Relaxed structures from a DFT study of interstitial H in amorphous In-Ga oxide (In:Ga = 1:5)

They can include metastable forms and reference structures, such as a clean host or a free molecule. Learned potentials proposed many of the starting structures, and made any amorphous part.

A periodic cell (Ga60HIn12O108, charge +1), relaxed in r2SCAN:
181
Lattice="12.9808 0 0 0 12.9808 0 0 0 12.9808" pbc="T T T"
O 6.467 9.92 0.125
Ga 0.956 10.404 0.093
O 12.753 11.829 0.108
O 10.152 8.47 0.268
O 8.353 0.761 0.638
Ga 0.641 7.316 0.625
O 4.587 2.133 0.737
O 2.459 7.327 0.809
O 2.063 3.593 0.875
O 12.285 4.233 0.883
O 0.322 1.677 0.955
O 7.703 3.876 1.078
Ga 5.97 6.235 1.118
O 9.034 10.918 1.118
Ga 3.886 3.737 1.394
O 5.149 7.934 1.368
Ga 12.614 0.063 1.47
In 10.581 6.606 1.474
In 10.782 2.825 1.604
Ga 5.074 0.425 1.736
O 10.867 0.642 1.711
Ga 7.643 2.119 1.67
Ga 10.111 9.572 1.779
O 1.477 10.369 1.804
Ga 9.336 12.618 1.795
Ga 5.829 9.842 1.881
O 7.586 6.33 1.999
O 4.783 5.264 2.139
O 12.621 6.897 2.067
Ga 0.651 3.426 2.193
Ga 3.449 8.077 2.197
O 5.946 11.759 2.287
O 10.093 4.835 2.438
O 4.026 9.865 2.409
O 3.439 12.959 2.597
O 6.345 1.414 2.736
O 11.091 10.676 2.839
Ga 2.826 11.199 2.833
Ga 8.156 4.684 2.883
O 9.876 8.057 2.937
O 8.967 2.558 2.979
O 0.309 12.571 3.073
O 11.971 2.941 3.314
O 3.671 3.201 3.271
O 7.06 9.621 3.309
O 1.085 4.897 3.403
O 8.656 12.281 3.509
O 1.375 2.222 3.608
In 7.762 7.63 3.641
In 0.06 10.475 3.62
Ga 0.81 6.845 3.735
O 2.57 7.532 3.703
Ga 7.004 11.508 3.749
Ga 3.018 1.39 3.819
O 6.575 3.984 3.821
Ga 5.172 5.211 3.96
O 12.738 8.427 4.191
In 11.165 4.597 4.327
In 12.668 1.105 4.383
O 8.561 5.754 4.356
O 5.848 6.886 4.414
O 2.024 10.517 4.355
Ga 6.238 2.292 4.475
Ga 2.404 4.045 4.468
Ga 10.978 8.106 4.551
Ga 9.339 1.945 4.709
In 10.191 11.569 4.803
O 10.64 0.715 4.878
O 4.669 1.416 4.922
O 3.746 5.251 5.144
O 2.643 0.031 5.195
O 7.701 1.565 5.43
O 11.004 6.429 5.357
O 10.07 9.466 5.351
O 12.197 11.466 5.364
O 6.183 12.008 5.364
O 9.736 3.604 5.606
O 1.093 6.313 5.571
Ga 4.423 12.6 5.711
O 7.987 7.839 5.818
In 3.012 7.166 5.913
O 2.431 2.939 6.03
O 12.258 3.983 6.166
Ga 6.243 7.235 6.201
Ga 2.274 10.45 6.155
O 0.281 1.198 6.345
In 8.963 5.781 6.341
O 8.605 11.263 6.413
O 5.923 3.102 6.468
O 4.023 10.862 6.45
Ga 8.612 9.404 6.57
Ga 4.135 2.562 6.695
O 4.779 8.181 6.689
O 1.744 8.781 6.722
Ga 0.027 5.557 6.802
Ga 1.901 0.43 6.877
Ga 7.071 12.002 7.042
Ga 12.518 11.475 7.142
Ga 7.55 2.134 7.241
O 6.897 5.802 7.161
O 4.053 0.694 7.324
Ga 0.64 2.76 7.325
Ga 10.672 3.407 7.299
O 1.37 11.655 7.285
O 9.457 1.962 7.628
Ga 5.034 9.738 7.725
Ga 0.351 8.441 7.879
H 10.496 8.521 7.851
O 7.096 9.28 7.862
O 12.119 9.8 7.891
O 6.98 0.567 8.042
O 1.053 4.467 7.992
Ga 5.905 4.482 8.014
O 10.163 5.132 7.999
O 12.337 6.829 7.961
O 4.128 3.825 8.134
O 2.936 6.595 8.097
O 9.626 8.878 8.101
O 11.344 12.344 8.238
O 5.737 11.408 8.301
O 1.77 1.555 8.433
O 12.009 2.629 8.379
O 7.236 3.327 8.648
Ga 2.69 4.859 8.669
Ga 10.164 0.692 8.763
Ga 4.576 12.783 8.85
O 3.659 9.464 9.033
In 10.394 10.629 9.146
Ga 11.225 6.062 9.336
O 8.981 12.283 9.272
Ga 2.922 7.812 9.449
Ga 7.843 8.627 9.464
O 1.083 8.324 9.594
O 2.959 12.252 9.63
O 5.675 5.313 9.768
Ga 7.283 12.968 9.9
Ga 1.767 0.662 10.054
O 8.689 6.981 10.148
Ga 11.986 2.726 10.205
O 6.293 8.045 10.216
O 5.401 0.417 10.329
O 10.537 1.622 10.353
Ga 7.103 3.022 10.438
Ga 3.01 10.579 10.406
O 11.591 4.661 10.512
O 2.793 4.85 10.501
O 11.407 7.58 10.502
O 0.063 0.477 10.627
Ga 7.032 6.227 10.674
O 9.113 9.457 10.651
O 11.768 10.486 10.707
O 7.902 1.45 10.903
Ga 12.843 8.946 10.86
Ga 4.534 4.494 10.996
O 5.378 2.89 11.113
O 7.161 11.58 11.12
O 7.853 4.51 11.166
O 3.462 7.482 11.176
O 1.455 10.409 11.315
O 0.384 3.096 11.387
Ga 12.02 12.191 11.421
O 2.703 1.416 11.542
Ga 9.843 7.656 11.542
O 4.324 10.292 11.632
Ga 9.456 1.238 11.922
Ga 4.594 1.377 11.912
O 10.222 12.494 11.933
In 5.249 8.389 12.004
Ga 12.624 4.66 12.109
In 8.809 10.88 12.092
O 0.8 6.095 12.194
Ga 2.69 6.091 12.162
Ga 5.698 11.362 12.173
O 6.373 6.596 12.37
Ga 1.485 2.279 12.649
O 9.885 5.957 12.599
O 9.944 2.892 12.676
Ga 8.864 4.421 12.654
O 4.097 4.999 12.727
O 0.013 8.806 12.734
O 5.017 12.833 12.938

A periodic cell (Ga60HIn12O108, charge +1), relaxed in HSE06:
181
Lattice="12.9808 0 0 0 12.9808 0 0 0 12.9808" pbc="T T T"
O 6.414 9.905 0.149
Ga 0.952 10.406 0.086
O 12.751 11.828 0.104
O 10.174 8.449 0.269
O 8.366 0.769 0.642
Ga 0.634 7.316 0.617
O 4.575 2.124 0.737
O 2.446 7.336 0.81
O 2.056 3.573 0.878
O 12.287 4.204 0.888
O 0.334 1.655 0.953
O 7.722 3.871 1.1
Ga 5.961 6.25 1.143
O 9.055 10.92 1.069
Ga 3.876 3.726 1.39
O 5.128 7.93 1.4
Ga 12.605 0.058 1.467
In 10.578 6.602 1.487
In 10.777 2.825 1.62
Ga 5.067 0.424 1.74
O 10.863 0.643 1.709
Ga 7.658 2.115 1.683
Ga 10.099 9.565 1.761
O 1.461 10.391 1.797
Ga 9.339 12.609 1.786
Ga 5.8 9.837 1.901
O 7.573 6.331 2.019
O 4.789 5.242 2.135
O 12.617 6.881 2.052
Ga 0.654 3.418 2.198
Ga 3.426 8.084 2.201
O 5.926 11.754 2.303
O 3.997 9.868 2.411
O 10.093 4.84 2.457
O 3.434 12.962 2.603
O 6.347 1.414 2.728
O 11.079 10.656 2.829
Ga 2.807 11.209 2.827
Ga 8.153 4.687 2.894
O 9.856 8.056 2.924
O 8.977 2.553 2.991
O 0.27 12.569 3.08
O 11.966 2.947 3.321
O 3.658 3.197 3.267
O 7.04 9.611 3.314
O 1.087 4.893 3.409
O 8.655 12.241 3.49
O 1.366 2.209 3.6
In 0.041 10.476 3.615
Ga 0.805 6.843 3.732
O 2.558 7.536 3.706
In 7.754 7.627 3.655
Ga 6.997 11.495 3.75
Ga 3.015 1.396 3.825
O 6.571 3.975 3.826
Ga 5.175 5.207 3.956
O 12.72 8.423 4.159
In 11.159 4.594 4.337
O 1.998 10.538 4.347
In 12.653 1.116 4.369
O 8.54 5.752 4.371
O 5.852 6.875 4.424
Ga 6.249 2.281 4.475
Ga 2.414 4.05 4.461
Ga 10.964 8.109 4.532
Ga 9.347 1.942 4.719
In 10.178 11.553 4.795
O 10.635 0.698 4.862
O 4.676 1.417 4.918
O 3.742 5.265 5.128
O 2.657 0.038 5.202
O 10.985 6.433 5.332
O 10.048 9.457 5.334
O 7.711 1.565 5.434
O 12.168 11.428 5.365
O 6.181 12.006 5.363
O 9.748 3.599 5.609
O 1.093 6.33 5.567
Ga 4.428 12.607 5.719
O 7.98 7.838 5.83
In 3.011 7.17 5.907
O 2.453 2.931 6.009
Ga 2.266 10.457 6.139
O 12.257 3.999 6.168
Ga 6.245 7.221 6.208
O 0.279 1.214 6.321
In 8.971 5.803 6.342
O 4.013 10.861 6.438
O 8.597 11.247 6.413
O 5.939 3.083 6.481
Ga 8.619 9.391 6.594
Ga 4.147 2.555 6.691
O 4.786 8.177 6.687
O 1.756 8.786 6.713
Ga 0.058 5.547 6.8
Ga 1.883 0.429 6.857
Ga 7.069 11.989 7.036
Ga 12.504 11.457 7.135
O 6.905 5.791 7.16
O 4.083 0.696 7.325
Ga 7.554 2.119 7.251
Ga 0.644 2.757 7.318
Ga 10.673 3.42 7.3
O 1.351 11.659 7.259
O 9.467 1.965 7.636
Ga 5.006 9.738 7.715
H 10.591 8.672 7.772
Ga 0.375 8.433 7.875
O 7.121 9.267 7.895
O 12.138 9.783 7.888
O 7.008 0.543 8.049
O 1.088 4.455 7.965
Ga 5.923 4.471 8.019
O 10.17 5.151 7.993
O 12.38 6.813 7.963
O 4.142 3.84 8.112
O 2.931 6.609 8.096
O 9.694 8.894 8.077
O 11.325 12.329 8.222
O 5.731 11.393 8.279
O 1.772 1.541 8.41
O 12.02 2.656 8.374
O 7.235 3.309 8.661
Ga 2.712 4.868 8.655
Ga 10.168 0.692 8.771
Ga 4.592 12.779 8.846
O 3.651 9.463 9.036
In 10.387 10.63 9.146
Ga 11.254 6.073 9.322
O 8.999 12.291 9.319
Ga 2.92 7.814 9.458
Ga 7.811 8.644 9.514
O 1.082 8.33 9.596
O 2.973 12.254 9.619
O 5.684 5.297 9.781
Ga 7.29 12.979 9.92
Ga 1.78 0.661 10.038
Ga 11.983 2.758 10.194
O 8.656 7.01 10.195
O 5.412 0.42 10.321
O 10.551 1.64 10.345
O 6.269 8.05 10.252
Ga 3.011 10.588 10.404
Ga 7.098 3.032 10.453
O 11.612 4.677 10.51
O 2.803 4.863 10.482
O 11.401 7.576 10.499
O 0.084 0.455 10.604
O 9.113 9.48 10.644
Ga 7.009 6.235 10.707
O 11.765 10.492 10.695
O 7.915 1.465 10.908
Ga 12.835 8.951 10.851
Ga 4.527 4.487 11.001
O 5.373 2.885 11.118
O 7.165 11.596 11.15
O 7.837 4.516 11.195
O 3.45 7.486 11.184
O 1.46 10.422 11.314
O 0.375 3.084 11.391
Ga 12.046 12.191 11.412
O 2.702 1.416 11.533
Ga 9.849 7.641 11.554
O 4.329 10.301 11.616
Ga 9.472 1.26 11.919
Ga 4.59 1.373 11.915
O 10.256 12.528 11.93
In 5.225 8.396 12.024
In 8.86 10.939 12.045
Ga 12.632 4.646 12.122
O 0.802 6.079 12.206
Ga 2.685 6.091 12.162
Ga 5.7 11.355 12.193
O 6.322 6.593 12.389
Ga 1.481 2.265 12.649
O 9.884 5.951 12.62
O 9.947 2.899 12.692
Ga 8.863 4.42 12.67
O 4.063 4.978 12.724
O 0.026 8.804 12.716
O 5.024 12.835 12.94

A periodic cell (Ga60HIn12O108, charge +1), relaxed in r2SCAN:
181
Lattice="12.9808 0 0 0 12.9808 0 0 0 12.9808" pbc="T T T"
O 12.772 11.835 0.021
O 6.353 9.842 0.095
O 10.587 8.354 0.514
Ga 0.661 7.394 0.561
O 8.399 0.71 0.676
O 2.483 7.384 0.742
O 4.549 2.107 0.759
O 0.306 1.714 0.929
O 2.067 3.628 0.898
O 12.258 4.28 0.945
O 9.11 10.852 1.017
O 7.695 3.824 1.129
Ga 5.922 6.245 1.07
Ga 12.622 0.066 1.388
Ga 3.891 3.728 1.431
O 5.163 7.897 1.479
In 10.724 6.516 1.645
Ga 5.09 0.385 1.723
Ga 7.68 2.055 1.71
In 10.778 2.803 1.693
O 1.459 10.32 1.696
O 10.893 0.609 1.775
Ga 10.105 9.533 1.846
Ga 9.393 12.521 1.803
Ga 5.797 9.78 1.863
O 7.532 6.29 1.996
O 12.759 6.95 2.075
Ga 0.644 3.392 2.218
O 4.79 5.238 2.158
Ga 3.442 8.085 2.179
O 5.957 11.72 2.249
O 3.991 9.877 2.375
O 10.135 4.808 2.596
O 3.439 12.947 2.551
O 6.348 1.376 2.742
Ga 2.768 11.206 2.739
Ga 8.132 4.669 2.906
O 11.035 10.679 2.9
O 8.966 2.553 3.021
O 9.822 8.024 3.013
O 0.381 12.535 2.954
O 3.62 3.192 3.275
O 7.052 9.591 3.29
O 11.988 2.888 3.368
O 0.994 4.859 3.469
O 8.668 12.21 3.5
O 1.36 2.169 3.613
In 0.018 10.463 3.553
Ga 0.819 6.864 3.743
O 2.571 7.517 3.688
In 7.704 7.599 3.662
Ga 6.994 11.478 3.725
Ga 3.019 1.371 3.771
O 6.549 3.962 3.841
Ga 5.178 5.218 3.975
O 12.69 8.417 4.24
O 1.969 10.523 4.257
In 12.688 0.976 4.367
In 11.325 4.58 4.427
O 8.462 5.742 4.37
Ga 6.262 2.268 4.479
Ga 2.378 4.031 4.485
O 5.813 6.899 4.483
Ga 10.915 8.129 4.588
Ga 9.37 1.994 4.757
O 10.647 0.75 4.915
O 4.662 1.451 4.9
In 10.165 11.618 4.898
O 3.74 5.214 5.147
O 2.675 0.033 5.158
O 12.245 11.629 5.259
O 6.266 12.106 5.334
O 7.729 1.603 5.444
O 10.924 6.46 5.427
O 10.044 9.491 5.407
O 9.809 3.644 5.647
O 1.143 6.279 5.572
Ga 4.487 12.636 5.655
In 3.037 7.161 5.889
O 8.038 7.746 5.962
Ga 2.262 10.526 6.039
O 2.388 2.941 6.064
O 12.332 4.024 6.274
In 8.913 5.745 6.336
Ga 6.247 7.235 6.266
O 4.036 10.871 6.257
O 0.3 1.12 6.369
O 5.925 3.053 6.513
O 1.769 8.845 6.615
Ga 8.589 9.424 6.591
Ga 4.123 2.595 6.677
O 8.872 11.372 6.655
O 4.723 8.058 6.811
Ga 2.024 0.49 6.869
Ga 0.264 5.52 6.937
H 11.622 7.002 6.874
O 6.781 9.816 6.968
Ga 12.609 11.805 7.029
Ga 7.046 11.724 7.056
O 6.876 5.749 7.196
O 4.062 0.718 7.295
Ga 7.523 2.015 7.28
O 1.454 11.713 7.252
Ga 0.612 2.715 7.369
Ga 10.67 3.422 7.361
O 12.288 7.014 7.62
Ga 4.931 9.804 7.553
O 9.434 1.99 7.67
Ga 0.311 8.657 7.697
O 12.129 10.039 7.655
O 7.046 0.39 8.04
Ga 5.917 4.415 8.034
O 10.12 5.128 8.04
O 4.12 3.835 8.139
O 2.73 6.578 8.094
O 1.057 4.407 8.159
O 11.411 12.544 8.186
O 9.242 9.082 8.344
O 1.79 1.595 8.44
O 11.991 2.617 8.429
O 5.577 11.383 8.411
O 7.183 3.207 8.706
In 10.426 10.75 8.736
Ga 10.168 0.766 8.83
Ga 2.72 4.854 8.751
O 3.531 9.492 8.903
Ga 4.599 12.854 8.862
Ga 2.773 7.878 9.368
O 0.916 8.399 9.455
O 9.116 12.297 9.476
O 2.97 12.353 9.6
Ga 10.579 5.908 9.691
Ga 8.23 8.467 9.699
O 5.692 5.273 9.788
Ga 7.306 12.933 9.906
O 6.531 7.964 9.987
Ga 1.763 0.7 10.059
O 8.885 6.696 10.167
O 5.445 0.502 10.327
Ga 12.011 2.691 10.268
Ga 3.023 10.648 10.286
O 10.491 1.709 10.403
Ga 7.09 2.945 10.499
O 0.027 0.559 10.58
O 2.829 4.833 10.574
Ga 7.092 6.127 10.65
O 11.339 7.471 10.602
O 11.593 10.481 10.57
O 11.436 4.59 10.663
Ga 12.645 8.889 10.742
O 7.907 1.395 10.971
Ga 4.572 4.511 11.064
O 3.456 7.519 11.057
O 7.217 11.524 11.108
O 5.393 2.909 11.224
O 7.876 4.441 11.212
O 1.466 10.644 11.196
O 8.979 9.091 11.271
Ga 12.064 12.164 11.316
O 0.412 3.156 11.401
O 4.418 10.307 11.407
O 2.699 1.436 11.553
In 5.331 8.419 11.745
Ga 4.59 1.365 11.927
Ga 9.962 7.636 11.893
In 9.018 11.009 11.939
Ga 9.474 1.264 11.981
O 10.354 12.587 12.015
Ga 2.716 6.154 12.145
Ga 12.611 4.677 12.161
O 0.808 6.099 12.191
Ga 5.739 11.334 12.162
O 6.397 6.667 12.301
O 0.127 8.836 12.545
Ga 1.51 2.326 12.659
Ga 8.845 4.393 12.739
O 9.947 2.892 12.773
O 4.158 5.107 12.764
O 9.825 5.954 12.779
Ga 1.017 10.441 12.942
O 5.033 12.806 12.914

A periodic cell (Ga60HIn12O108, charge +1), relaxed in HSE06:
181
Lattice="12.9808 0 0 0 12.9808 0 0 0 12.9808" pbc="T T T"
O 12.764 11.827 0.022
O 6.312 9.828 0.098
O 10.575 8.36 0.533
Ga 0.666 7.38 0.564
O 8.398 0.718 0.683
O 4.56 2.099 0.746
O 2.487 7.397 0.736
O 0.311 1.686 0.927
O 2.069 3.593 0.895
O 12.276 4.239 0.945
O 9.112 10.858 1.031
O 7.724 3.831 1.149
Ga 5.952 6.277 1.1
Ga 12.616 0.055 1.393
Ga 3.895 3.72 1.406
O 5.177 7.896 1.562
Ga 5.092 0.386 1.722
Ga 7.695 2.065 1.722
In 10.794 2.797 1.698
In 10.704 6.538 1.664
O 1.442 10.357 1.699
O 10.887 0.611 1.756
Ga 9.386 12.531 1.811
Ga 10.105 9.542 1.861
Ga 5.788 9.78 1.877
O 7.56 6.305 2.009
O 4.832 5.213 2.128
O 12.751 6.919 2.062
Ga 0.659 3.401 2.223
Ga 3.436 8.097 2.179
O 3.973 9.89 2.347
O 5.956 11.72 2.256
O 10.143 4.815 2.591
O 3.446 12.955 2.561
O 6.354 1.384 2.734
Ga 2.763 11.217 2.734
Ga 8.142 4.678 2.914
O 11.035 10.676 2.915
O 8.986 2.55 3.027
O 9.819 8.036 3.025
O 0.338 12.545 2.977
O 3.631 3.191 3.258
O 7.048 9.592 3.298
O 11.988 2.913 3.379
O 1.043 4.865 3.448
O 8.668 12.198 3.502
O 1.362 2.168 3.596
In 0.012 10.475 3.567
Ga 0.82 6.859 3.727
O 2.561 7.536 3.681
In 7.711 7.605 3.675
Ga 6.992 11.475 3.73
Ga 3.022 1.384 3.773
O 6.566 3.963 3.851
Ga 5.19 5.217 3.953
O 12.681 8.416 4.203
O 1.96 10.55 4.254
In 12.682 1.01 4.361
In 11.27 4.578 4.436
O 8.487 5.749 4.377
Ga 6.274 2.264 4.475
Ga 2.408 4.043 4.468
O 5.845 6.882 4.478
Ga 10.919 8.135 4.596
Ga 9.37 1.984 4.764
O 10.651 0.744 4.898
O 4.674 1.46 4.903
In 10.162 11.613 4.9
O 3.749 5.243 5.113
O 2.685 0.052 5.16
O 12.224 11.601 5.28
O 6.252 12.101 5.333
O 7.732 1.602 5.449
O 10.924 6.463 5.426
O 10.045 9.485 5.422
O 1.142 6.29 5.555
O 9.792 3.637 5.66
Ga 4.484 12.648 5.664
In 3.027 7.172 5.872
O 2.422 2.948 6.036
O 8.034 7.75 5.974
Ga 2.257 10.537 6.033
O 0.303 1.163 6.346
O 12.303 4.037 6.269
In 8.905 5.761 6.344
Ga 6.242 7.23 6.259
O 4.024 10.881 6.253
O 5.942 3.044 6.529
O 1.76 8.857 6.604
Ga 8.585 9.431 6.599
O 8.849 11.37 6.622
Ga 4.139 2.592 6.67
O 4.718 8.065 6.775
Ga 2.007 0.507 6.852
Ga 0.255 5.519 6.902
H 11.624 7.002 6.874
O 6.774 9.816 6.972
Ga 7.038 11.724 7.049
Ga 12.594 11.763 7.04
O 6.876 5.751 7.192
O 1.438 11.73 7.229
O 4.061 0.725 7.299
Ga 7.524 2.009 7.288
Ga 0.599 2.723 7.375
Ga 10.658 3.433 7.368
Ga 4.925 9.809 7.533
O 12.3 7.011 7.602
O 9.438 1.99 7.681
Ga 0.319 8.648 7.7
O 12.129 10.02 7.688
O 7.053 0.384 8.046
Ga 5.934 4.411 8.037
O 10.111 5.142 8.047
O 4.133 3.853 8.116
O 1.075 4.415 8.108
O 2.741 6.591 8.074
O 11.395 12.528 8.176
O 1.775 1.592 8.43
O 11.989 2.652 8.437
O 9.226 9.108 8.36
O 5.567 11.389 8.39
O 7.193 3.206 8.716
Ga 2.73 4.866 8.713
Ga 10.16 0.753 8.831
In 10.436 10.742 8.773
O 3.533 9.487 8.895
Ga 4.594 12.85 8.861
Ga 2.778 7.875 9.36
O 0.921 8.383 9.453
O 9.111 12.288 9.466
O 2.964 12.348 9.598
Ga 10.574 5.907 9.707
Ga 8.248 8.456 9.719
O 5.706 5.258 9.802
Ga 7.307 12.934 9.913
Ga 1.758 0.697 10.049
O 6.553 7.953 10.009
O 8.886 6.691 10.194
O 5.443 0.485 10.328
Ga 11.989 2.712 10.271
Ga 3.024 10.643 10.278
O 10.504 1.688 10.406
Ga 7.084 2.952 10.508
O 2.829 4.856 10.53
O 0.034 0.522 10.574
O 11.341 7.473 10.604
O 11.617 10.475 10.57
O 11.435 4.594 10.681
Ga 7.085 6.123 10.681
Ga 12.667 8.888 10.746
O 7.913 1.402 10.965
Ga 4.552 4.494 11.047
O 3.46 7.52 11.049
O 7.22 11.539 11.135
O 5.377 2.895 11.201
O 7.862 4.44 11.248
O 1.484 10.587 11.209
O 9 9.096 11.278
Ga 12.053 12.16 11.325
O 0.401 3.138 11.4
O 4.439 10.307 11.368
O 2.692 1.429 11.546
In 5.327 8.426 11.714
Ga 4.582 1.355 11.925
Ga 9.983 7.641 11.906
Ga 9.472 1.258 11.985
In 8.997 11.001 11.968
O 10.335 12.57 12
Ga 2.717 6.155 12.13
Ga 12.627 4.66 12.173
O 0.816 6.083 12.203
Ga 5.729 11.331 12.165
O 6.352 6.673 12.316
O 0.119 8.821 12.555
Ga 1.499 2.303 12.66
O 4.11 5.067 12.742
O 9.948 2.883 12.785
Ga 8.865 4.393 12.752
O 9.834 5.96 12.796
Ga 1.002 10.43 12.947
O 5.019 12.796 12.917

A periodic cell (Ga60HIn12O108, charge +1), relaxed in r2SCAN:
181
Lattice="12.9808 0 0 0 12.9808 0 0 0 12.9808" pbc="T T T"
Ga 1.071 10.474 0.05
O 6.373 9.839 0.099
O 12.798 11.846 0.091
O 10.582 8.268 0.387
Ga 0.709 7.407 0.611
O 8.392 0.693 0.662
O 4.547 2.1 0.768
O 2.524 7.375 0.793
O 0.252 1.765 0.913
O 2.08 3.635 0.873
O 12.246 4.385 0.894
Ga 5.869 6.205 0.989
O 9.159 10.85 0.973
O 7.66 3.796 1.076
Ga 12.619 0.109 1.416
Ga 3.891 3.699 1.469
In 10.802 6.428 1.544
O 5.179 7.874 1.48
In 10.793 2.813 1.645
Ga 5.091 0.362 1.738
Ga 7.656 2.043 1.676
Ga 10.009 9.388 1.676
O 10.879 0.606 1.821
O 1.491 10.352 1.791
Ga 9.373 12.524 1.794
Ga 5.817 9.743 1.861
O 7.471 6.247 1.954
O 12.775 6.964 2.109
Ga 0.668 3.441 2.213
O 4.742 5.241 2.163
Ga 3.487 8.029 2.252
O 5.987 11.7 2.25
O 10.091 4.777 2.522
O 4.039 9.827 2.47
O 3.453 12.912 2.587
O 6.351 1.359 2.738
O 11.035 10.464 2.834
Ga 2.839 11.16 2.837
Ga 8.101 4.663 2.854
O 9.839 7.963 2.938
O 8.951 2.544 2.974
O 0.285 12.531 3.008
O 12.005 2.945 3.317
O 3.638 3.166 3.299
O 7.104 9.568 3.256
O 1.364 2.147 3.547
O 1.072 4.874 3.454
O 8.732 12.141 3.527
In 7.717 7.561 3.606
In 0.067 10.471 3.614
H 10.57 10.191 3.66
Ga 7.02 11.441 3.729
Ga 3.017 1.356 3.798
O 6.533 3.952 3.821
Ga 0.806 6.873 3.791
O 2.561 7.522 3.75
Ga 5.183 5.236 3.972
O 8.469 5.721 4.333
O 12.674 8.453 4.255
In 12.688 1.06 4.359
In 11.236 4.581 4.383
O 1.992 10.514 4.353
Ga 6.229 2.264 4.477
Ga 2.413 4.045 4.494
O 5.827 6.914 4.452
Ga 10.906 8.082 4.588
Ga 9.299 2.071 4.724
O 4.668 1.388 4.888
O 10.65 0.908 4.957
O 2.656 0.021 5.17
O 3.749 5.231 5.161
O 9.982 9.57 5.209
In 10.065 11.911 5.191
O 12.129 11.581 5.27
O 6.255 12.045 5.338
O 7.704 1.562 5.431
O 10.951 6.416 5.357
O 9.728 3.666 5.629
O 1.044 6.291 5.618
Ga 4.466 12.603 5.664
O 8.063 7.743 5.917
O 2.411 2.911 6.022
In 2.975 7.117 5.97
Ga 2.259 10.425 6.147
O 12.259 3.985 6.225
Ga 6.248 7.254 6.234
O 0.298 1.15 6.338
In 8.926 5.757 6.317
O 4.02 10.847 6.312
O 5.902 3.035 6.486
Ga 8.601 9.42 6.533
Ga 4.109 2.57 6.707
O 1.685 8.775 6.715
O 8.816 11.363 6.733
O 4.707 8.043 6.794
Ga 1.979 0.467 6.862
Ga 0.026 5.556 6.923
O 6.781 9.766 6.97
Ga 12.592 11.628 7.036
O 6.863 5.751 7.146
Ga 6.982 11.685 7.086
O 4.069 0.693 7.301
Ga 7.509 1.991 7.275
Ga 0.598 2.731 7.336
Ga 10.629 3.406 7.324
O 1.419 11.685 7.26
Ga 4.938 9.76 7.583
O 9.421 1.953 7.656
O 12.098 9.922 7.706
Ga 0.228 8.476 7.834
Ga 5.902 4.43 8.005
O 10.097 5.105 7.995
O 12.26 6.845 8.008
O 7.052 0.365 8.051
O 4.101 3.839 8.141
O 1.031 4.415 8.064
O 2.762 6.573 8.143
O 11.333 12.476 8.052
O 9.273 9.077 8.272
O 1.784 1.59 8.415
O 11.965 2.594 8.391
O 5.585 11.355 8.432
O 7.147 3.192 8.676
Ga 2.663 4.837 8.748
Ga 10.224 0.764 8.825
In 10.442 10.706 8.826
O 3.549 9.489 8.923
Ga 4.605 12.839 8.873
Ga 10.979 6.131 9.367
Ga 2.792 7.879 9.402
O 9.166 12.301 9.541
O 0.983 8.476 9.56
Ga 8.252 8.471 9.634
O 2.972 12.338 9.596
O 5.724 5.291 9.758
O 6.548 7.981 9.917
Ga 7.318 12.947 9.915
Ga 1.77 0.698 10.041
O 8.962 6.747 10.125
Ga 11.955 2.858 10.208
O 5.447 0.509 10.332
Ga 3.036 10.644 10.313
O 10.53 1.736 10.384
Ga 7.071 2.954 10.473
O 11.555 4.738 10.527
O 0.055 0.508 10.556
O 2.836 4.844 10.581
Ga 7.159 6.142 10.596
O 11.416 7.564 10.597
O 11.638 10.519 10.626
Ga 12.706 8.943 10.842
O 7.922 1.419 10.955
Ga 4.595 4.544 11.028
O 3.502 7.54 11.081
O 7.233 11.556 11.13
O 5.38 2.921 11.218
O 7.872 4.442 11.17
O 9.03 9.14 11.18
O 1.516 10.666 11.287
O 0.375 3.174 11.385
O 4.466 10.317 11.391
Ga 12.113 12.185 11.377
O 2.687 1.447 11.548
Ga 9.927 7.55 11.747
In 5.395 8.434 11.696
Ga 9.498 1.278 11.944
Ga 4.581 1.375 11.932
In 9.072 11.045 11.875
Ga 12.641 4.755 12.099
O 10.4 12.627 12.056
O 0.858 6.155 12.197
Ga 2.765 6.188 12.166
Ga 5.762 11.343 12.183
O 6.476 6.704 12.259
Ga 1.479 2.346 12.63
O 9.957 2.897 12.741
Ga 8.825 4.382 12.702
O 4.252 5.173 12.743
O 9.829 5.906 12.723
O 0.162 8.881 12.651
O 5.025 12.807 12.924
